Relaxed surfaces of Hg2Cd2ZnTe5 (I-4m2)

Miller indices refer to the conventional cell with roughly a = 4.6 Å, c = 32.7 Å. A slab's termination, or an adsorbate's site, needn't be the most stable one. Unless it was free, the lattice is the bulk crystal's, which may come from another functional.

A (100) slab (16 Cd, 16 Hg, 40 Te and 8 Zn atoms), relaxed in r2SCAN+rVV10 with the first 20 atoms held:
80
Lattice="4.488 0 0 0 32.0443 0 0 0 30.088" pbc="T T F"
Cd 2.244 3.069 13.922
Te 0 4.713 13.922
Hg 2.244 9.658 13.922
Te 0 11.309 13.922
Zn 2.244 16.022 13.922
Te 0 17.436 13.922
Hg 2.244 22.387 13.922
Te 0 24.033 13.922
Cd 2.244 28.976 13.922
Te 0 30.631 13.922
Zn 0 0 16.166
Te 2.244 1.414 16.166
Hg 0 6.365 16.166
Te 2.244 8.011 16.166
Cd 0 12.954 16.166
Te 2.244 14.608 16.166
Cd 0 19.091 16.166
Te 2.244 20.736 16.166
Hg 0 25.68 16.166
Te 2.244 27.331 16.166
Te 2.244 8.112 6.7
Te 2.244 20.856 6.683
Te 2.244 1.432 6.843
Te 2.244 27.543 6.772
Te 2.244 14.85 7.017
Hg 0 6.764 7.593
Cd 0 19.542 7.615
Hg 0 26.186 7.649
Zn 0 0.391 7.701
Cd 0 13.437 7.736
Hg 2.244 9.508 9.1
Hg 2.244 22.31 9.05
Cd 2.244 2.981 9.175
Cd 2.244 28.912 9.2
Zn 2.244 16.042 9.346
Te 0 4.679 9.382
Te 0 11.238 9.382
Te 0 24.028 9.357
Te 0 17.491 9.452
Te 0 30.597 9.52
Te 2.244 20.847 11.549
Te 2.244 1.468 11.602
Te 2.244 8.067 11.565
Cd 0 12.93 11.639
Te 2.244 14.633 11.636
Te 2.244 27.373 11.591
Zn 0 0.036 11.713
Hg 0 6.386 11.67
Cd 0 19.174 11.715
Hg 0 25.681 11.657
Cd 2.244 3.152 18.373
Hg 2.244 9.659 18.431
Zn 2.244 16.058 18.375
Hg 2.244 22.409 18.418
Cd 2.244 28.952 18.449
Te 0 4.825 18.539
Te 0 11.351 18.497
Te 0 17.491 18.486
Te 0 24.089 18.523
Te 0 30.655 18.452
Te 2.244 1.469 20.636
Te 2.244 14.574 20.568
Zn 0 0.02 20.742
Te 2.244 8.006 20.731
Te 2.244 20.701 20.706
Te 2.244 27.261 20.706
Cd 0 12.89 20.888
Cd 0 19.003 20.913
Hg 0 6.288 21.038
Hg 0 25.53 20.988
Hg 2.244 10.163 22.439
Zn 2.244 16.413 22.386
Cd 2.244 29.46 22.352
Cd 2.244 3.52 22.473
Hg 2.244 22.786 22.495
Te 0 30.872 23.071
Te 0 17.454 23.245
Te 0 11.521 23.316
Te 0 4.834 23.405
Te 0 24.134 23.388
